Relaxed structures: P-1 HfZrO4(101) [baddeleyite (-101)] on Pna21 BeSiN2(010)

2 cells of HfZrO4(101) on 3 of BeSiN2(010), with [010] along [100]; the film is strained by +4.0% and −4.3% in the plane and +0.8% along its normal. The learned potential PET-MAD placed the film on the substrate, for up to three pairs of terminations. DFT then relaxed up to 6 Å on each side of the interface, with the rest of the substrate held and the rest of the film rigid, and the same atoms of each slab alone.

The interface (Be36Hf20N72O80Si36Zr20), relaxed in r2SCAN+rVV10:
264
Lattice="0 4.9695 0 -14.0166 0 0 0 0 50.4" pbc="T T F"
N -13.398 0.455 6.918
N -8.725 0.455 6.918
N -4.053 0.455 6.918
N -11.029 2.101 6.854
N -6.357 2.101 6.854
N -1.684 2.101 6.854
Si -11.762 0.672 7.107
Si -7.089 0.672 7.107
Si -2.417 0.672 7.107
Be -9.466 1.942 7.062
Be -4.794 1.942 7.062
Be -0.122 1.942 7.062
Be -11.666 2.931 8.207
Be -6.993 2.931 8.207
Be -2.321 2.931 8.207
N -11.081 4.565 8.249
N -6.409 4.565 8.249
N -1.736 4.565 8.249
N -13.445 2.904 8.299
N -8.773 2.904 8.299
N -4.101 2.904 8.299
Si -14.007 4.538 8.261
Si -9.334 4.538 8.261
Si -4.662 4.538 8.261
N -13.457 0.411 9.708
N -8.784 0.411 9.708
N -4.112 0.411 9.708
Si -14.013 2.058 9.733
N -11.086 2.089 9.746
Si -9.341 2.058 9.733
N -6.414 2.089 9.746
Si -4.669 2.058 9.733
N -1.741 2.089 9.746
Be -11.682 0.413 9.767
Be -7.01 0.413 9.767
Be -2.338 0.413 9.767
N -13.423 2.878 11.139
N -8.751 2.878 11.139
N -4.079 2.878 11.139
Si -11.678 2.907 11.154
Si -7.006 2.907 11.154
Si -2.333 2.907 11.154
N -11.116 4.547 11.172
N -6.444 4.547 11.172
N -1.772 4.547 11.172
Be -14.015 4.559 11.155
Be -9.343 4.559 11.155
Be -4.671 4.559 11.155
N -13.426 0.394 12.605
Si -11.678 0.422 12.588
N -8.754 0.394 12.605
Si -7.006 0.422 12.588
N -4.082 0.394 12.605
Si -2.333 0.422 12.588
Be -14.015 2.075 12.587
N -11.116 2.062 12.57
Be -9.343 2.075 12.587
N -6.444 2.062 12.57
Be -4.671 2.075 12.587
N -1.772 2.062 12.57
N -13.452 2.907 14.041
Be -11.679 2.895 14.025
N -8.78 2.907 14.041
Be -7.007 2.895 14.025
N -4.108 2.907 14.041
Be -2.335 2.895 14.025
Si -14.014 4.548 14.023
Si -9.342 4.548 14.023
Si -4.669 4.548 14.023
N -11.09 4.576 14.006
N -6.418 4.576 14.006
N -1.746 4.576 14.006
N -13.452 0.422 15.44
N -8.78 0.422 15.44
N -4.108 0.422 15.44
Be -11.679 0.41 15.456
Be -7.007 0.41 15.456
Be -2.335 0.41 15.456
Si -14.014 2.063 15.457
N -11.09 2.091 15.475
Si -9.342 2.063 15.457
N -6.418 2.091 15.475
Si -4.669 2.063 15.457
N -1.746 2.091 15.475
N -13.426 2.878 16.876
Si -11.678 2.907 16.893
N -8.754 2.878 16.876
Si -7.006 2.907 16.893
N -4.082 2.878 16.876
Si -2.333 2.907 16.893
N -11.116 4.547 16.911
N -6.444 4.547 16.911
N -1.772 4.547 16.911
Be -14.015 4.559 16.894
Be -9.343 4.559 16.894
Be -4.671 4.559 16.894
Si -11.698 0.42 18.335
N -8.754 0.42 18.309
Si -7.006 0.438 18.314
N -4.066 0.402 18.305
Si -2.309 0.412 18.349
N -11.132 2.063 18.315
Be -9.359 2.087 18.297
N -6.44 2.072 18.306
Be -4.662 2.073 18.282
N -1.763 2.059 18.329
N -13.442 0.364 18.374
Be -14.012 2.059 18.367
N -8.785 2.932 19.702
Be -7.037 2.931 19.739
N -4.12 2.899 19.684
Si -4.662 4.545 19.687
Si -9.35 4.567 19.696
N -6.415 4.607 19.736
Be -11.693 2.894 19.793
Be -2.325 2.874 19.794
Si -14.001 4.524 19.84
N -11.088 4.585 19.751
N -1.747 4.555 19.797
N -13.467 2.873 19.866
N -8.769 0.466 21.127
N -4.108 0.464 21.106
Si -9.32 2.11 21.142
Si -4.759 2.08 21.081
N -13.404 0.386 21.222
Be -7.017 0.501 21.215
N -11.053 2.119 21.223
N -6.496 2.15 21.218
Be -11.675 0.44 21.265
Be -2.318 0.362 21.292
Si -13.989 1.982 21.303
N -1.748 2.017 21.372
Be -9.503 4.454 22.235
Be -4.824 4.462 22.201
N -4.278 3.008 22.365
N -8.755 3.044 22.46
Si -7.066 3.108 22.612
Si -2.635 2.838 22.666
Si -11.516 2.973 22.669
N -11.036 4.617 22.732
N -6.357 4.705 22.657
N -13.245 2.642 22.774
N -1.855 4.345 22.888
Be -0.287 3.843 23.259
O -2.912 1.95 24.015
O -10.934 2.082 23.987
O -6.912 2.424 24.141
Hf -12.817 1.091 24.455
Hf -5.929 0.659 24.568
O -0.029 4.387 24.709
Hf -2.136 0.361 24.763
Hf -9.697 0.647 24.905
O -0.642 1.769 24.936
O -7.725 4.92 25.003
O -4.194 4.65 25.127
O -11.367 4.816 25.453
O -5.515 2.081 26.064
O -12.508 2.197 26.063
Zr -7.441 3.088 26.307
O -9.514 1.986 26.393
Zr -0.478 3.019 26.503
O -2.59 2.01 26.713
O -2.026 4.46 26.7
Zr -4.106 3.365 26.814
O -9.224 4.397 26.824
Zr -11.164 3.441 26.989
O -6.13 4.339 27.188
O -13.069 4.237 27.446
O -7.407 1.801 27.898
O -0.36 1.745 28.02
Hf -9.303 0.916 28.374
Hf -2.341 0.908 28.4
O -11.389 1.97 28.558
O -4.474 1.984 28.61
O -3.946 4.497 28.644
O -10.89 4.533 28.812
Hf -12.982 0.582 28.941
Hf -5.984 0.595 28.876
O -7.938 4.764 29.416
O -0.93 4.764 29.416
O -9.221 2.287 29.852
O -2.213 2.287 29.852
Zr -11.162 3.037 30.402
Zr -4.154 3.037 30.402
O -13.268 1.988 30.579
O -6.26 1.988 30.579
O -12.716 4.454 30.725
O -5.707 4.454 30.725
Zr -7.81 3.41 30.903
Zr -0.801 3.41 30.903
O -9.749 4.159 31.447
O -2.741 4.159 31.447
O -11.032 1.678 31.883
O -4.023 1.678 31.883
Hf -12.984 0.909 32.389
Hf -5.976 0.909 32.389
O -8.1 1.951 32.568
O -1.091 1.951 32.568
O -7.514 4.486 32.736
O -0.506 4.486 32.736
Hf -9.632 0.554 32.914
Hf -2.623 0.554 32.914
O -11.584 4.752 33.415
O -4.576 4.752 33.415
O -12.867 2.275 33.851
O -5.859 2.275 33.851
Zr -7.8 3.025 34.401
Zr -0.792 3.025 34.401
O -9.906 1.976 34.578
O -2.897 1.976 34.578
O -9.353 4.442 34.724
O -2.345 4.442 34.724
Zr -11.456 3.397 34.902
Zr -4.447 3.397 34.902
O -13.395 4.147 35.446
O -6.387 4.147 35.446
O -7.669 1.666 35.883
O -0.661 1.666 35.883
Hf -9.622 0.896 36.388
Hf -2.614 0.896 36.388
O -11.746 1.939 36.568
O -4.737 1.939 36.568
O -11.16 4.474 36.735
O -4.152 4.474 36.735
Hf -13.278 0.542 36.913
Hf -6.269 0.542 36.913
O -8.222 4.739 37.414
O -1.213 4.739 37.414
O -9.505 2.263 37.851
O -2.497 2.263 37.851
Zr -11.431 3.033 38.428
Zr -4.423 3.033 38.428
O -13.563 1.965 38.57
O -6.555 1.965 38.57
O -13.026 4.421 38.705
O -6.017 4.421 38.705
Zr -8.129 3.379 38.893
Zr -1.121 3.379 38.893
O -10.017 4.188 39.436
O -3.009 4.188 39.436
O -11.375 1.701 39.961
O -4.367 1.701 39.961
Hf -13.317 0.87 40.337
Hf -6.309 0.87 40.337
O -8.347 1.871 40.561
O -1.339 1.871 40.561
O -7.773 4.377 40.805
O -0.765 4.377 40.805
Hf -9.943 0.572 41.032
Hf -2.935 0.572 41.032
O -11.928 4.577 41.281
O -4.92 4.577 41.281
O -13.198 1.964 41.997
O -6.189 1.964 41.997
Zr -8.131 3.105 42.393
Zr -1.122 3.105 42.393
O -10.177 1.973 42.566
O -3.169 1.973 42.566
Zr -11.827 3.274 42.697
Zr -4.818 3.274 42.697
O -9.688 4.376 42.687
O -2.679 4.376 42.687
O -13.635 3.786 43.569
O -6.627 3.786 43.569
